Relaxed structures: Fm-3m NaCl(100) on Fd-3m Si(100)

5 cells of NaCl(100) on 5 of Si(100), with [03-1] along [01-3]; the film is strained by −2.2% and −2.2% in the plane and +1.1% along its normal. The learned potential PET-MAD placed the film on the substrate, for up to three pairs of terminations. DFT then relaxed up to 6 Å on each side of the interface, with the rest of the substrate held and the rest of the film rigid, and the same atoms of each slab alone.

The interface (35 Cl, 10 H, 35 Na and 85 Si atoms), relaxed in r2SCAN+rVV10:
165
Lattice="3.8403 7.6806 0 -7.6806 3.8403 0 0 0 56" pbc="T T F"
H -1.918 1.659 6.581
H -5.758 5.5 6.581
H -1.918 5.5 6.581
H 1.923 5.5 6.581
H -1.918 9.34 6.581
H -5.766 3.691 7.731
H -1.926 3.691 7.731
H -5.766 7.531 7.731
H -1.926 7.531 7.731
H 1.915 7.531 7.731
Si -1.92 2.223 7.954
Si -5.761 6.063 7.954
Si -1.92 6.063 7.954
Si 1.92 6.063 7.954
Si -1.92 9.904 7.954
Si -0.001 1.895 9.246
Si -3.842 5.736 9.246
Si -0.001 5.736 9.246
Si -3.842 9.576 9.246
Si -0.001 9.576 9.246
Si -3.84 3.818 10.602
Si 0 3.818 10.602
Si -3.84 7.658 10.602
Si 0 7.658 10.602
Si -3.84 11.498 10.602
Si -5.761 3.842 11.958
Si -1.921 3.842 11.958
Si 1.92 3.842 11.958
Si -1.921 7.683 11.958
Si 1.92 7.683 11.958
Si -1.92 1.92 13.313
Si -5.76 5.76 13.313
Si -1.92 5.76 13.313
Si 1.92 5.76 13.313
Si -1.92 9.601 13.313
Si -3.84 1.92 14.671
Si 0 1.92 14.671
Si -3.84 5.76 14.671
Si 0 5.76 14.671
Si -3.84 9.601 14.671
Si 0 0 16.028
Si -3.84 3.84 16.028
Si 0 3.84 16.028
Si -3.84 7.681 16.028
Si 0 7.681 16.028
Si -5.76 3.84 17.386
Si -1.92 3.84 17.386
Si 1.92 3.84 17.386
Si -1.92 7.681 17.386
Si 1.92 7.681 17.386
Si -1.92 1.92 18.744
Si -5.76 5.76 18.744
Si -1.92 5.76 18.744
Si 1.92 5.76 18.744
Si -1.92 9.601 18.744
Si -3.84 1.92 20.102
Si 0 1.92 20.102
Si -3.84 5.76 20.102
Si 0 5.76 20.102
Si -3.84 9.601 20.102
Si 0 0 21.459
Si -3.84 3.84 21.459
Si 0 3.84 21.459
Si -3.84 7.681 21.459
Si 0 7.681 21.459
Si -5.76 3.84 22.817
Si -1.92 3.84 22.817
Si 1.92 3.84 22.817
Si -1.92 7.681 22.817
Si 1.92 7.681 22.817
Si -1.92 1.92 24.175
Si -5.76 5.76 24.175
Si -1.92 5.76 24.175
Si 1.92 5.76 24.175
Si -1.92 9.601 24.175
Si 0.007 2.005 25.519
Si -3.845 5.715 25.535
Si -0.001 9.524 25.523
Si -3.832 9.66 25.505
Si -0.007 5.765 25.584
Si 0.003 0.1 26.828
Si -3.874 7.705 26.791
Si -3.893 3.729 26.879
Si 0.026 3.865 26.981
Si -0.02 7.674 26.995
Si -1.937 3.701 28.303
Si -5.804 3.843 28.261
Si -5.667 7.748 28.283
Si -2.03 7.721 28.307
Si 2.012 7.67 28.26
Si -2.964 5.685 28.981
Si -2.906 9.65 29.394
Si -2.632 1.808 29.485
Si -5.194 5.762 29.488
Si 2.4 5.797 29.642
Cl -2.231 9.755 31.573
Cl -0.662 1.373 32.431
Na -3.359 1.731 32.446
Na -5.655 4.926 32.448
Na -0.293 4.094 32.521
Na 2.577 6.405 32.53
Na -2.729 7.053 32.519
Cl -3.002 4.386 32.613
Cl -0.095 6.8 32.614
Cl -5.31 7.575 32.769
Na -0.733 1.414 35.29
Cl -3.447 1.775 35.309
Cl -5.728 4.797 35.313
Cl 2.76 6.409 35.339
Cl -0.345 4.077 35.395
Na -3.022 4.473 35.356
Na 0.039 6.759 35.357
Cl -2.65 7.186 35.369
Na -5.346 7.526 35.431
Na -2.265 9.834 35.503
Cl -0.729 1.393 38.181
Na -3.417 1.778 38.181
Na -0.345 4.082 38.181
Cl -3.033 4.466 38.181
Na -5.721 4.85 38.181
Na 2.728 6.386 38.181
Cl 0.039 6.77 38.181
Na -2.649 7.154 38.181
Cl -5.337 7.538 38.181
Cl -2.265 9.842 38.181
Na -0.729 1.393 40.986
Cl -3.417 1.778 40.986
Cl -0.345 4.082 40.986
Na -3.033 4.466 40.986
Cl -5.721 4.85 40.986
Cl 2.728 6.386 40.986
Na 0.039 6.77 40.986
Cl -2.649 7.154 40.986
Na -5.337 7.538 40.986
Na -2.265 9.842 40.986
Cl -0.729 1.393 43.791
Na -3.417 1.778 43.791
Na -0.345 4.082 43.791
Cl -3.033 4.466 43.791
Na -5.721 4.85 43.791
Na 2.728 6.386 43.791
Cl 0.039 6.77 43.791
Na -2.649 7.154 43.791
Cl -5.337 7.538 43.791
Cl -2.265 9.842 43.791
Na -0.717 1.399 46.613
Cl -3.411 1.779 46.583
Cl -0.339 4.083 46.583
Na -3.021 4.472 46.613
Cl -5.715 4.851 46.583
Cl 2.733 6.387 46.583
Na 0.051 6.776 46.613
Cl -2.643 7.155 46.583
Na -5.325 7.544 46.613
Na -2.253 9.848 46.613
Na -3.411 1.779 49.342
Na -0.339 4.083 49.342
Na -5.715 4.852 49.342
Na 2.733 6.388 49.342
Na -2.643 7.156 49.342
Cl -0.723 1.394 49.457
Cl -3.027 4.466 49.457
Cl 0.045 6.77 49.457
Cl -5.332 7.538 49.457
Cl -2.259 9.842 49.457

The strained slab of Fm-3m NaCl(100) alone (35 Cl and 35 Na atoms), relaxed in r2SCAN+rVV10:
70
Lattice="3.8403 7.6806 0 -7.6806 3.8403 0 0 0 30.24" pbc="T T F"
Cl -0.709 1.397 6.653
Cl -3.013 4.468 6.653
Cl 0.059 6.774 6.661
Cl -5.317 7.542 6.655
Cl -2.244 9.847 6.655
Na -3.397 1.783 6.77
Na -0.324 4.087 6.772
Na -5.701 4.854 6.77
Na 2.749 6.391 6.771
Na -2.628 7.157 6.77
Na -0.71 1.399 9.482
Cl -3.4 1.781 9.522
Cl -0.327 4.088 9.52
Na -3.015 4.469 9.484
Cl -5.703 4.855 9.521
Cl 2.747 6.391 9.521
Na 0.06 6.776 9.476
Cl -2.633 7.159 9.52
Na -5.319 7.546 9.482
Na -2.246 9.848 9.486
Cl -0.714 1.4 12.311
Na -3.402 1.784 12.311
Na -0.33 4.088 12.311
Cl -3.018 4.473 12.311
Na -5.706 4.857 12.311
Na 2.742 6.393 12.311
Cl 0.054 6.777 12.311
Na -2.634 7.161 12.311
Cl -5.322 7.545 12.311
Cl -2.25 9.849 12.311
Na -0.714 1.4 15.116
Cl -3.402 1.784 15.116
Cl -0.33 4.088 15.116
Na -3.018 4.473 15.116
Cl -5.706 4.857 15.116
Cl 2.742 6.393 15.116
Na 0.054 6.777 15.116
Cl -2.634 7.161 15.116
Na -5.322 7.545 15.116
Na -2.25 9.849 15.116
Cl -0.714 1.4 17.922
Na -3.402 1.784 17.922
Na -0.33 4.088 17.922
Cl -3.018 4.473 17.922
Na -5.706 4.857 17.922
Na 2.742 6.393 17.922
Cl 0.054 6.777 17.922
Na -2.634 7.161 17.922
Cl -5.322 7.545 17.922
Cl -2.25 9.849 17.922
Na -0.702 1.406 20.743
Cl -3.397 1.786 20.713
Cl -0.324 4.09 20.713
Na -3.007 4.479 20.743
Cl -5.701 4.858 20.713
Cl 2.748 6.394 20.713
Na 0.066 6.783 20.743
Cl -2.628 7.162 20.713
Na -5.311 7.551 20.743
Na -2.239 9.855 20.743
Na -3.397 1.786 23.473
Na -0.324 4.09 23.473
Na -5.701 4.859 23.473
Na 2.748 6.395 23.473
Na -2.629 7.163 23.473
Cl -0.709 1.401 23.588
Cl -3.013 4.473 23.588
Cl 0.059 6.777 23.588
Cl -5.317 7.545 23.588
Cl -2.245 9.849 23.588
